Relaxed structures from a DFT study of Zn substituting for Al at the (112)[1-10] symmetric tilt grain boundary in θ-CuAl2

They can include metastable forms and reference structures, such as a clean host or a free molecule. Learned potentials proposed many of the starting structures, and made any amorphous part.

A periodic cell (Al91Cu46Zn), relaxed in r2SCAN with the first 26 atoms held:
138
Lattice="8.4873 4.8752 0 0 9.7504 0 0 0 24.1337" pbc="T T T"
Cu 2.206 10.492 0.028
Al 5.259 6.214 0.235
Cu 5.397 8.657 0.212
Al 5.373 11.349 0.301
Al 1.018 3.475 0.866
Al 1.043 8.431 1.056
Cu 7.33 7.245 1.544
Cu 3.241 7.186 1.645
Cu 7.439 12.091 1.563
Cu 3.236 2.311 1.651
Al 3.938 4.649 1.85
Al 6.684 4.675 1.794
Al 3.839 9.618 1.832
Al 6.823 9.653 1.849
Cu 1.075 7.252 22.241
Cu 5.279 7.357 22.188
Al 4.603 9.841 22.171
Cu 5.276 12.266 22.185
Cu 1.073 2.346 22.286
Al 7.438 8.477 22.813
Al 7.352 13.242 23.09
Al 3.236 3.047 23.456
Al 3.141 7.976 23.458
Al 8.261 5.855 23.911
Al 8.46 10.733 23.936
Cu 2.489 5.522 24.067
Al 1.086 1.11 2.41
Al 1.129 5.883 2.397
Al 5.321 7.296 3.09
Al 5.343 12.129 3.077
Cu 7.449 6.042 3.743
Al 2.422 3.538 3.829
Cu 3.229 6.006 3.819
Al 2.438 8.409 3.83
Al 8.25 8.43 3.788
Cu 3.22 10.897 3.837
Cu 7.486 10.93 3.799
Al 8.252 13.329 3.771
Al 5.346 4.734 4.463
Al 5.348 9.614 4.471
Al 1.092 1.23 5.222
Al 1.112 6.1 5.227
Cu 7.469 4.851 5.847
Al 3.991 2.385 5.909
Cu 3.223 4.817 5.915
Al 3.988 7.257 5.908
Al 6.707 7.283 5.867
Cu 3.224 9.698 5.91
Cu 7.467 9.721 5.87
Al 6.699 12.166 5.87
Al 1.097 3.571 6.534
Al 1.099 8.446 6.524
Al 5.352 4.92 7.293
Al 5.346 9.789 7.311
Al 8.264 6.138 7.94
Al 8.273 11.024 7.931
Cu 7.471 13.407 7.947
Cu 3.224 3.63 8.008
Al 2.452 6.081 8.006
Cu 3.225 8.496 7.998
Cu 7.474 8.521 7.952
Al 2.45 10.96 7.997
Al 5.344 7.25 8.63
Al 5.352 12.136 8.624
Al 1.085 3.711 9.329
Al 1.092 8.698 9.3
Al 6.742 9.886 9.844
Al 6.713 4.986 9.861
Cu 3.213 2.375 10.122
Al 3.872 4.807 10.111
Cu 3.189 7.28 10.13
Al 3.903 9.698 10.072
Cu 7.402 7.386 10.189
Cu 7.41 12.29 10.215
Al 1.046 6.158 10.744
Al 1.131 1.388 10.997
Al 5.314 6.69 11.398
Al 5.253 11.588 11.393
Al 0.251 8.769 11.832
Al 0.06 3.903 11.864
Cu 6.051 9.109 12.021
Cu 6.294 4.132 12.098
Cu 3.078 5.991 12.286
Zn 3.257 8.446 12.332
Al 3.118 3.292 12.369
Al 7.468 11.158 12.932
Al 7.457 6.211 13.065
Cu 1.059 2.533 13.629
Cu 1.137 7.374 13.617
Cu 5.286 7.435 13.729
Cu 5.253 12.323 13.719
Al 1.813 9.93 13.826
Al 1.677 4.979 13.925
Al 4.65 5.023 13.893
Al 4.551 9.968 13.895
Al 7.367 8.741 14.457
Al 7.406 13.533 14.463
Al 3.148 2.493 15.137
Al 3.172 7.339 15.121
Al 0.25 1.29 15.816
Al 0.232 6.197 15.85
Cu 1.039 8.583 15.804
Cu 1.002 3.693 15.863
Cu 5.269 3.738 15.898
Al 6.058 6.22 15.897
Cu 5.261 8.625 15.884
Al 6.054 11.093 15.888
Al 3.14 5.022 16.529
Al 3.14 9.885 16.519
Al 7.374 8.532 17.288
Al 7.394 13.404 17.279
Al 1.788 2.462 17.932
Cu 1.02 4.908 17.931
Al 1.78 7.345 17.924
Cu 1.016 9.779 17.908
Cu 5.26 4.935 17.971
Al 4.493 7.377 17.963
Cu 5.26 9.819 17.976
Al 4.49 12.251 17.966
Al 7.387 6.184 18.584
Al 7.388 11.059 18.593
Al 3.139 4.848 19.369
Al 3.132 9.726 19.351
Cu 1.007 1.228 20.009
Al 0.207 3.608 19.991
Cu 1.007 6.109 20.012
Al 0.22 8.495 19.994
Al 6.041 3.679 20.052
Cu 5.263 6.147 20.052
Al 6.032 8.563 20.065
Cu 5.261 11.009 20.069
Al 3.128 2.499 20.688
Al 3.132 7.387 20.682
Al 7.387 5.941 21.376
Al 7.397 10.927 21.4
Al 1.728 4.747 21.91
Al 1.757 9.655 21.922
Al 4.547 4.926 22.078

A periodic cell (Al91Cu46Zn), relaxed in r2SCAN with the first 26 atoms held:
138
Lattice="8.4873 4.8752 0 0 9.7504 0 0 0 24.1337" pbc="T T T"
Cu 2.206 10.492 0.028
Al 5.259 6.214 0.235
Cu 5.397 8.657 0.212
Al 5.373 11.349 0.301
Al 1.018 3.475 0.866
Al 1.043 8.431 1.056
Cu 7.33 7.245 1.544
Cu 3.241 7.186 1.645
Cu 7.439 12.091 1.563
Cu 3.236 2.311 1.651
Al 3.938 4.649 1.85
Al 6.684 4.675 1.794
Al 3.839 9.618 1.832
Al 6.823 9.653 1.849
Cu 1.075 7.252 22.241
Cu 5.279 7.357 22.188
Al 4.603 9.841 22.171
Cu 5.276 12.266 22.185
Cu 1.073 2.346 22.286
Al 7.438 8.477 22.813
Al 7.352 13.242 23.09
Al 3.236 3.047 23.456
Al 3.141 7.976 23.458
Al 8.261 5.855 23.911
Al 8.46 10.733 23.936
Cu 2.489 5.522 24.067
Al 1.086 1.111 2.41
Al 1.13 5.883 2.397
Al 5.323 7.295 3.09
Al 5.345 12.127 3.076
Cu 7.452 6.04 3.745
Al 2.423 3.536 3.83
Cu 3.232 6.004 3.817
Al 2.441 8.406 3.83
Al 8.251 8.428 3.787
Cu 3.221 10.895 3.836
Cu 7.489 10.929 3.8
Al 8.255 13.328 3.772
Al 5.352 4.732 4.465
Al 5.351 9.613 4.469
Al 1.096 1.227 5.224
Al 1.117 6.098 5.226
Cu 7.476 4.845 5.85
Al 3.997 2.379 5.907
Cu 3.231 4.812 5.911
Al 3.996 7.253 5.902
Al 6.715 7.281 5.868
Cu 3.229 9.695 5.906
Cu 7.473 9.72 5.871
Al 6.709 12.164 5.876
Al 1.105 3.569 6.535
Al 1.103 8.443 6.533
Al 5.363 4.91 7.298
Al 5.351 9.785 7.307
Al 8.267 6.133 7.939
Cu 7.487 8.524 7.949
Al 8.287 11.023 7.939
Cu 3.232 3.623 8.004
Al 2.463 6.071 8
Cu 3.226 8.486 7.988
Al 2.446 10.953 7.992
Cu 7.482 13.402 7.957
Al 5.361 7.24 8.619
Al 5.365 12.134 8.628
Al 1.097 3.724 9.343
Al 1.102 8.682 9.33
Al 6.761 9.884 9.85
Al 6.777 4.966 9.897
Al 3.952 9.706 10.01
Cu 3.213 2.37 10.117
Al 3.904 4.794 10.1
Cu 3.223 7.27 10.119
Cu 7.417 7.385 10.165
Cu 7.428 12.273 10.231
Al 1.066 6.164 10.789
Al 1.129 1.397 11.021
Al 5.364 6.656 11.395
Al 5.244 11.598 11.389
Zn 0.303 8.832 11.807
Al 0.015 3.898 11.868
Cu 5.987 9.129 12.012
Cu 6.334 4.096 12.128
Cu 3.116 5.975 12.286
Al 3.211 8.415 12.295
Al 3.108 3.281 12.366
Al 7.474 11.19 12.87
Al 7.436 6.189 13.144
Cu 1.038 2.542 13.625
Cu 1.153 7.373 13.604
Cu 5.239 7.449 13.71
Cu 5.244 12.308 13.724
Al 1.758 9.943 13.829
Al 1.658 4.979 13.9
Al 4.675 5.004 13.885
Al 4.513 9.981 13.922
Al 7.343 8.77 14.45
Al 7.407 13.504 14.466
Al 3.133 2.504 15.14
Al 3.159 7.336 15.148
Al 0.233 1.302 15.83
Al 0.232 6.202 15.838
Cu 1.031 8.588 15.802
Cu 0.99 3.704 15.855
Cu 5.262 3.736 15.902
Al 6.041 6.226 15.895
Cu 5.249 8.627 15.884
Al 6.054 11.094 15.895
Al 3.133 5.018 16.529
Al 3.129 9.897 16.522
Al 7.366 8.535 17.285
Al 7.388 13.405 17.281
Al 1.78 2.468 17.93
Cu 1.012 4.911 17.928
Al 1.77 7.347 17.921
Cu 1.01 9.784 17.907
Cu 5.255 4.937 17.972
Al 4.484 7.379 17.965
Cu 5.253 9.822 17.977
Al 4.483 12.252 17.97
Al 7.382 6.189 18.586
Al 7.383 11.06 18.594
Al 3.134 4.851 19.368
Al 3.127 9.729 19.353
Cu 1.004 1.231 20.009
Al 0.204 3.611 19.99
Cu 1.003 6.112 20.01
Al 0.217 8.497 19.994
Al 6.038 3.681 20.052
Cu 5.259 6.149 20.052
Al 6.029 8.564 20.064
Cu 5.259 11.011 20.071
Al 3.126 2.5 20.689
Al 3.13 7.39 20.682
Al 7.384 5.942 21.376
Al 7.396 10.926 21.4
Al 1.726 4.748 21.909
Al 1.755 9.656 21.921
Al 4.544 4.927 22.078

A periodic cell (Al91Cu46Zn), relaxed in r2SCAN with the first 26 atoms held:
138
Lattice="8.4873 4.8752 0 0 9.7504 0 0 0 24.1337" pbc="T T T"
Cu 2.206 10.492 0.028
Al 5.259 6.214 0.235
Cu 5.397 8.657 0.212
Al 5.373 11.349 0.301
Al 1.018 3.475 0.866
Al 1.043 8.431 1.056
Cu 7.33 7.245 1.544
Cu 3.241 7.186 1.645
Cu 7.439 12.091 1.563
Cu 3.236 2.311 1.651
Al 3.938 4.649 1.85
Al 6.684 4.675 1.794
Al 3.839 9.618 1.832
Al 6.823 9.653 1.849
Cu 1.075 7.252 22.241
Cu 5.279 7.357 22.188
Al 4.603 9.841 22.171
Cu 5.276 12.266 22.185
Cu 1.073 2.346 22.286
Al 7.438 8.477 22.813
Al 7.352 13.242 23.09
Al 3.236 3.047 23.456
Al 3.141 7.976 23.458
Al 8.261 5.855 23.911
Al 8.46 10.733 23.936
Cu 2.489 5.522 24.067
Al 1.086 1.11 2.41
Al 1.129 5.884 2.397
Al 5.322 7.294 3.09
Al 5.345 12.127 3.077
Cu 7.451 6.04 3.745
Al 2.422 3.535 3.83
Cu 3.23 6.003 3.819
Al 2.439 8.406 3.829
Al 8.251 8.427 3.789
Cu 3.221 10.896 3.835
Cu 7.488 10.928 3.801
Al 8.253 13.328 3.771
Al 5.349 4.732 4.464
Al 5.349 9.611 4.471
Al 1.094 1.227 5.222
Al 1.114 6.095 5.229
Cu 7.473 4.846 5.849
Al 3.994 2.38 5.908
Cu 3.224 4.809 5.913
Al 3.993 7.25 5.902
Al 6.715 7.28 5.87
Cu 3.228 9.694 5.905
Cu 7.469 9.716 5.872
Al 6.703 12.162 5.873
Al 1.098 3.568 6.547
Al 1.103 8.442 6.524
Al 5.353 4.906 7.29
Al 5.355 9.785 7.314
Al 8.268 6.134 7.943
Al 8.278 11.02 7.931
Cu 7.48 13.399 7.949
Cu 3.22 3.621 8.01
Al 2.451 6.071 8.002
Cu 3.229 8.484 7.986
Cu 7.48 8.52 7.958
Al 2.449 10.953 7.987
Al 5.358 7.24 8.619
Al 5.356 12.129 8.63
Al 1.107 8.707 9.314
Al 1.079 3.702 9.368
Al 6.713 4.97 9.855
Al 6.823 9.879 9.886
Al 3.979 9.705 9.998
Cu 3.208 2.359 10.124
Al 3.861 4.792 10.11
Cu 3.205 7.279 10.121
Cu 7.408 7.36 10.183
Cu 7.418 12.293 10.221
Al 1.047 6.153 10.768
Al 1.132 1.433 11.086
Al 5.33 6.651 11.389
Al 5.252 11.593 11.392
Al 0.235 8.79 11.836
Zn 0 3.942 11.87
Cu 5.927 9.113 11.98
Cu 6.289 4.133 12.102
Cu 3.083 5.983 12.291
Al 3.231 8.427 12.298
Al 3.111 3.28 12.373
Al 7.459 11.151 12.927
Al 7.437 6.215 13.079
Cu 1.044 2.523 13.626
Cu 1.15 7.395 13.605
Cu 5.246 7.442 13.71
Cu 5.248 12.325 13.722
Al 1.574 4.967 13.838
Al 4.636 5.014 13.901
Al 1.807 9.956 13.862
Al 4.547 9.986 13.923
Al 7.355 8.738 14.431
Al 7.397 13.532 14.469
Al 3.136 2.51 15.142
Al 3.163 7.336 15.146
Al 0.229 1.307 15.824
Cu 0.998 3.71 15.845
Al 0.246 6.201 15.838
Cu 1.032 8.591 15.805
Cu 5.262 3.739 15.904
Al 6.042 6.224 15.896
Cu 5.259 8.628 15.881
Al 6.069 11.099 15.894
Al 3.134 5.023 16.525
Al 3.138 9.898 16.525
Al 7.375 8.537 17.276
Al 7.39 13.407 17.284
Al 1.779 2.469 17.925
Cu 1.016 4.912 17.926
Al 1.776 7.349 17.923
Cu 1.013 9.786 17.906
Cu 5.257 4.938 17.974
Al 4.489 7.38 17.964
Cu 5.26 9.822 17.974
Al 4.486 12.253 17.969
Al 7.385 6.19 18.586
Al 7.388 11.062 18.593
Al 3.137 4.853 19.366
Al 3.131 9.729 19.353
Cu 1.006 1.233 20.009
Al 0.205 3.612 19.988
Cu 1.006 6.112 20.009
Al 0.22 8.498 19.994
Al 6.042 3.68 20.052
Cu 5.262 6.15 20.053
Al 6.03 8.565 20.064
Cu 5.261 11.011 20.07
Al 3.127 2.5 20.688
Al 3.132 7.391 20.683
Al 7.386 5.941 21.376
Al 7.397 10.927 21.399
Al 1.727 4.748 21.908
Al 1.756 9.656 21.921
Al 4.546 4.927 22.078

A periodic cell (Al91Cu46Zn), relaxed in r2SCAN with the first 26 atoms held:
138
Lattice="8.4873 4.8752 0 0 9.7504 0 0 0 24.1337" pbc="T T T"
Cu 2.206 10.492 0.028
Al 5.259 6.214 0.235
Cu 5.397 8.657 0.212
Al 5.373 11.349 0.301
Al 1.018 3.475 0.866
Al 1.043 8.431 1.056
Cu 7.33 7.245 1.544
Cu 3.241 7.186 1.645
Cu 7.439 12.091 1.563
Cu 3.236 2.311 1.651
Al 3.938 4.649 1.85
Al 6.684 4.675 1.794
Al 3.839 9.618 1.832
Al 6.823 9.653 1.849
Cu 1.075 7.252 22.241
Cu 5.279 7.357 22.188
Al 4.603 9.841 22.171
Cu 5.276 12.266 22.185
Cu 1.073 2.346 22.286
Al 7.438 8.477 22.813
Al 7.352 13.242 23.09
Al 3.236 3.047 23.456
Al 3.141 7.976 23.458
Al 8.261 5.855 23.911
Al 8.46 10.733 23.936
Cu 2.489 5.522 24.067
Al 1.085 1.111 2.409
Al 1.129 5.884 2.397
Al 5.322 7.298 3.09
Al 5.345 12.129 3.078
Cu 7.45 6.043 3.744
Al 2.421 3.538 3.829
Cu 3.231 6.007 3.818
Al 2.44 8.409 3.831
Al 8.248 8.431 3.791
Cu 3.22 10.897 3.835
Cu 7.488 10.931 3.8
Al 8.254 13.33 3.772
Al 5.35 4.735 4.463
Al 5.35 9.614 4.473
Al 1.094 1.232 5.222
Al 1.113 6.103 5.228
Cu 7.473 4.851 5.848
Al 3.996 2.386 5.905
Cu 3.226 4.817 5.911
Al 3.995 7.259 5.905
Al 6.712 7.286 5.87
Cu 3.228 9.7 5.908
Cu 7.468 9.726 5.876
Al 6.702 12.168 5.875
Al 1.096 3.575 6.535
Al 1.103 8.448 6.529
Al 5.356 4.914 7.292
Al 5.349 9.807 7.317
Al 8.267 6.143 7.935
Al 8.269 11.024 7.943
Cu 7.478 13.406 7.949
Cu 3.226 3.63 8
Al 2.452 6.082 7.998
Cu 3.231 8.496 7.994
Cu 7.474 8.53 7.961
Al 2.45 10.96 7.987
Al 5.354 7.25 8.626
Al 5.351 12.144 8.665
Al 1.088 3.71 9.334
Al 1.104 8.705 9.313
Al 6.736 4.98 9.858
Al 6.747 9.897 9.872
Al 3.932 9.729 10.039
Cu 3.189 2.379 10.105
Al 3.879 4.792 10.099
Cu 3.215 7.281 10.122
Cu 7.409 7.386 10.188
Cu 7.436 12.291 10.212
Al 1.056 6.16 10.738
Al 1.139 1.397 11.035
Al 5.342 6.639 11.399
Zn 5.233 11.534 11.395
Al 0.222 8.784 11.845
Al 0.06 3.907 11.866
Cu 6.044 9.056 12.028
Cu 6.262 4.113 12.08
Cu 3.087 5.959 12.268
Al 3.227 8.397 12.311
Al 3.162 3.246 12.364
Al 7.428 11.185 12.825
Al 7.445 6.193 13.111
Cu 1.057 2.532 13.625
Cu 1.14 7.362 13.6
Cu 5.249 7.431 13.724
Cu 5.258 12.308 13.733
Al 1.692 4.961 13.919
Al 4.652 5.003 13.894
Al 1.806 9.946 13.858
Al 4.558 9.974 13.903
Al 7.358 8.766 14.446
Al 7.401 13.497 14.461
Al 3.146 2.497 15.139
Al 3.161 7.331 15.15
Al 0.234 1.294 15.827
Al 0.239 6.191 15.841
Cu 1.031 8.58 15.802
Cu 0.994 3.692 15.859
Cu 5.269 3.73 15.902
Al 6.046 6.218 15.894
Cu 5.257 8.622 15.885
Al 6.063 11.088 15.894
Al 3.137 5.011 16.53
Al 3.135 9.887 16.523
Al 7.371 8.53 17.285
Al 7.392 13.401 17.283
Al 1.784 2.461 17.931
Cu 1.017 4.905 17.93
Al 1.776 7.342 17.924
Cu 1.013 9.778 17.908
Cu 5.258 4.933 17.971
Al 4.489 7.375 17.966
Cu 5.257 9.818 17.976
Al 4.489 12.248 17.969
Al 7.385 6.183 18.586
Al 7.386 11.055 18.594
Al 3.137 4.848 19.368
Al 3.13 9.725 19.353
Cu 1.005 1.228 20.01
Al 0.204 3.608 19.991
Cu 1.006 6.108 20.012
Al 0.22 8.494 19.995
Al 6.041 3.678 20.052
Cu 5.261 6.146 20.051
Al 6.029 8.562 20.065
Cu 5.261 11.008 20.07
Al 3.127 2.497 20.689
Al 3.132 7.387 20.683
Al 7.385 5.94 21.376
Al 7.397 10.927 21.4
Al 1.727 4.746 21.91
Al 1.755 9.655 21.922
Al 4.548 4.926 22.079

A periodic cell (Al91Cu46Zn), relaxed in r2SCAN with the first 26 atoms held:
138
Lattice="8.4873 4.8752 0 0 9.7504 0 0 0 24.1337" pbc="T T T"
Cu 2.206 10.492 0.028
Al 5.259 6.214 0.235
Cu 5.397 8.657 0.212
Al 5.373 11.349 0.301
Al 1.018 3.475 0.866
Al 1.043 8.431 1.056
Cu 7.33 7.245 1.544
Cu 3.241 7.186 1.645
Cu 7.439 12.091 1.563
Cu 3.236 2.311 1.651
Al 3.938 4.649 1.85
Al 6.684 4.675 1.794
Al 3.839 9.618 1.832
Al 6.823 9.653 1.849
Cu 1.075 7.252 22.241
Cu 5.279 7.357 22.188
Al 4.603 9.841 22.171
Cu 5.276 12.266 22.185
Cu 1.073 2.346 22.286
Al 7.438 8.477 22.813
Al 7.352 13.242 23.09
Al 3.236 3.047 23.456
Al 3.141 7.976 23.458
Al 8.261 5.855 23.911
Al 8.46 10.733 23.936
Cu 2.489 5.522 24.067
Al 1.086 1.111 2.41
Al 1.129 5.884 2.397
Al 5.322 7.295 3.091
Al 5.345 12.129 3.078
Cu 7.45 6.041 3.745
Al 2.423 3.537 3.83
Cu 3.229 6.005 3.818
Al 2.439 8.408 3.829
Al 8.25 8.429 3.789
Cu 3.222 10.897 3.836
Cu 7.487 10.93 3.8
Al 8.252 13.329 3.773
Al 5.349 4.734 4.466
Al 5.351 9.613 4.471
Al 1.094 1.23 5.222
Al 1.114 6.099 5.229
Al 3.997 2.385 5.907
Cu 3.227 4.814 5.913
Cu 7.473 4.85 5.852
Al 3.994 7.255 5.902
Al 6.711 7.282 5.872
Cu 3.228 9.699 5.906
Cu 7.471 9.719 5.872
Al 6.705 12.166 5.875
Al 1.102 3.571 6.54
Al 1.099 8.446 6.524
Al 5.356 4.927 7.297
Al 5.352 9.784 7.31
Al 8.259 6.134 7.95
Al 8.28 11.024 7.933
Cu 3.232 3.631 8.01
Al 2.458 6.076 8
Cu 3.227 8.487 7.983
Cu 7.482 8.519 7.956
Al 2.444 10.962 7.987
Cu 7.473 13.407 7.956
Al 5.358 12.135 8.632
Al 5.355 7.253 8.652
Al 1.093 3.713 9.339
Al 1.101 8.694 9.305
Al 6.725 4.982 9.884
Al 6.768 9.881 9.851
Al 3.94 9.708 10.003
Cu 3.22 2.372 10.12
Al 3.876 4.812 10.117
Cu 3.188 7.288 10.12
Cu 7.428 7.376 10.195
Cu 7.415 12.282 10.221
Al 1.053 6.16 10.766
Al 1.151 1.389 11.013
Zn 5.331 6.601 11.371
Al 5.25 11.56 11.404
Al 0.254 8.776 11.836
Al 0.035 3.912 11.871
Cu 5.995 9.071 11.984
Cu 6.315 4.076 12.111
Cu 3.09 5.974 12.291
Al 3.26 8.406 12.299
Al 3.115 3.276 12.371
Al 7.418 6.24 12.962
Al 7.465 11.148 12.956
Cu 1.039 2.527 13.625
Cu 1.161 7.383 13.607
Cu 5.243 7.425 13.711
Cu 5.25 12.311 13.731
Al 1.659 4.971 13.91
Al 4.66 5.003 13.886
Al 1.821 9.954 13.853
Al 4.569 9.969 13.909
Al 7.354 8.712 14.45
Al 7.402 13.566 14.463
Al 3.139 2.5 15.143
Al 3.168 7.328 15.145
Al 0.232 1.296 15.819
Al 0.239 6.2 15.843
Cu 1.034 8.59 15.8
Cu 0.994 3.696 15.859
Cu 5.267 3.734 15.903
Al 6.046 6.216 15.89
Cu 5.258 8.618 15.88
Al 6.065 11.092 15.893
Al 3.134 5.012 16.531
Al 3.138 9.89 16.522
Al 7.371 8.531 17.287
Al 7.393 13.404 17.28
Al 1.782 2.462 17.931
Cu 1.015 4.909 17.93
Al 1.777 7.346 17.922
Cu 1.014 9.781 17.908
Cu 5.256 4.933 17.973
Al 4.492 7.375 17.963
Cu 5.258 9.818 17.973
Al 4.486 12.248 17.968
Al 7.385 6.183 18.585
Al 7.386 11.059 18.594
Al 3.136 4.849 19.369
Al 3.13 9.726 19.352
Cu 1.006 1.229 20.011
Al 0.205 3.609 19.991
Cu 1.006 6.11 20.011
Al 0.219 8.496 19.994
Al 6.04 3.678 20.052
Cu 5.262 6.147 20.052
Al 6.03 8.563 20.064
Cu 5.26 11.008 20.069
Al 3.127 2.498 20.689
Al 3.132 7.388 20.683
Al 7.386 5.941 21.375
Al 7.396 10.927 21.399
Al 1.726 4.747 21.91
Al 1.756 9.655 21.922
Al 4.546 4.926 22.078

A periodic cell (Al91Cu46Zn), relaxed in r2SCAN with the first 26 atoms held:
138
Lattice="8.4873 4.8752 0 0 9.7504 0 0 0 24.1337" pbc="T T T"
Cu 2.206 10.492 0.028
Al 5.259 6.214 0.235
Cu 5.397 8.657 0.212
Al 5.373 11.349 0.301
Al 1.018 3.475 0.866
Al 1.043 8.431 1.056
Cu 7.33 7.245 1.544
Cu 3.241 7.186 1.645
Cu 7.439 12.091 1.563
Cu 3.236 2.311 1.651
Al 3.938 4.649 1.85
Al 6.684 4.675 1.794
Al 3.839 9.618 1.832
Al 6.823 9.653 1.849
Cu 1.075 7.252 22.241
Cu 5.279 7.357 22.188
Al 4.603 9.841 22.171
Cu 5.276 12.266 22.185
Cu 1.073 2.346 22.286
Al 7.438 8.477 22.813
Al 7.352 13.242 23.09
Al 3.236 3.047 23.456
Al 3.141 7.976 23.458
Al 8.261 5.855 23.911
Al 8.46 10.733 23.936
Cu 2.489 5.522 24.067
Al 1.085 1.111 2.409
Al 1.13 5.884 2.396
Al 5.322 7.294 3.092
Al 5.345 12.128 3.077
Cu 7.451 6.038 3.744
Al 2.422 3.535 3.829
Cu 3.23 6.004 3.818
Al 2.44 8.407 3.828
Al 8.251 8.426 3.788
Cu 3.22 10.895 3.835
Cu 7.49 10.929 3.798
Al 8.254 13.327 3.772
Al 5.351 4.731 4.463
Al 5.35 9.613 4.468
Al 1.095 1.226 5.222
Al 1.114 6.097 5.228
Cu 7.477 4.842 5.849
Al 3.991 2.38 5.907
Cu 3.227 4.812 5.909
Al 3.993 7.253 5.902
Al 6.715 7.277 5.867
Cu 3.224 9.695 5.906
Cu 7.47 9.717 5.867
Al 6.703 12.161 5.875
Al 1.099 3.568 6.533
Al 1.105 8.442 6.532
Al 5.36 4.91 7.289
Al 5.347 9.788 7.295
Al 8.277 6.134 7.934
Al 8.268 11.015 7.939
Cu 3.225 3.627 8
Al 2.45 6.075 7.996
Cu 3.231 8.479 7.983
Cu 7.474 8.519 7.951
Al 2.467 10.949 8.007
Cu 7.481 13.397 7.953
Al 5.347 7.242 8.62
Al 5.349 12.132 8.627
Al 1.084 3.72 9.33
Al 1.114 8.696 9.312
Al 6.725 9.873 9.845
Al 6.733 4.979 9.857
Zn 3.884 9.718 10.046
Cu 3.193 2.406 10.118
Al 3.883 4.803 10.102
Cu 3.209 7.266 10.114
Cu 7.405 7.385 10.181
Cu 7.398 12.276 10.228
Al 1.05 6.164 10.747
Al 1.13 1.398 11.013
Al 5.341 6.655 11.392
Al 5.2 11.521 11.39
Al 0.232 8.782 11.836
Al 0.046 3.905 11.863
Cu 6.032 9.096 12.032
Cu 6.277 4.106 12.079
Cu 3.089 6 12.291
Al 3.244 8.443 12.277
Al 3.113 3.29 12.368
Al 7.465 11.175 12.888
Al 7.446 6.2 13.098
Cu 1.047 2.543 13.632
Cu 1.152 7.389 13.606
Cu 5.248 7.441 13.716
Cu 5.246 12.313 13.713
Al 1.668 4.985 13.917
Al 4.659 5.012 13.885
Al 1.805 9.957 13.852
Al 4.548 9.977 13.927
Al 7.356 8.755 14.453
Al 7.398 13.516 14.465
Al 3.139 2.507 15.142
Al 3.164 7.341 15.14
Al 0.233 1.304 15.829
Al 0.235 6.207 15.847
Cu 1.033 8.593 15.803
Cu 0.993 3.705 15.861
Cu 5.263 3.738 15.896
Al 6.045 6.223 15.891
Cu 5.258 8.626 15.887
Al 6.062 11.098 15.896
Al 3.136 5.023 16.527
Al 3.135 9.897 16.525
Al 7.371 8.536 17.29
Al 7.39 13.407 17.281
Al 1.782 2.469 17.933
Cu 1.017 4.915 17.931
Al 1.776 7.351 17.925
Cu 1.012 9.785 17.909
Cu 5.256 4.938 17.969
Al 4.489 7.38 17.965
Cu 5.257 9.823 17.977
Al 4.487 12.254 17.967
Al 7.384 6.189 18.586
Al 7.386 11.063 18.595
Al 3.136 4.85 19.368
Al 3.13 9.728 19.355
Cu 1.005 1.232 20.011
Al 0.205 3.612 19.991
Cu 1.006 6.113 20.012
Al 0.218 8.498 19.995
Al 6.04 3.681 20.051
Cu 5.261 6.149 20.051
Al 6.03 8.565 20.065
Cu 5.26 11.012 20.07
Al 3.127 2.501 20.69
Al 3.132 7.39 20.684
Al 7.385 5.94 21.376
Al 7.396 10.927 21.4
Al 1.728 4.748 21.909
Al 1.755 9.656 21.922
Al 4.548 4.927 22.079
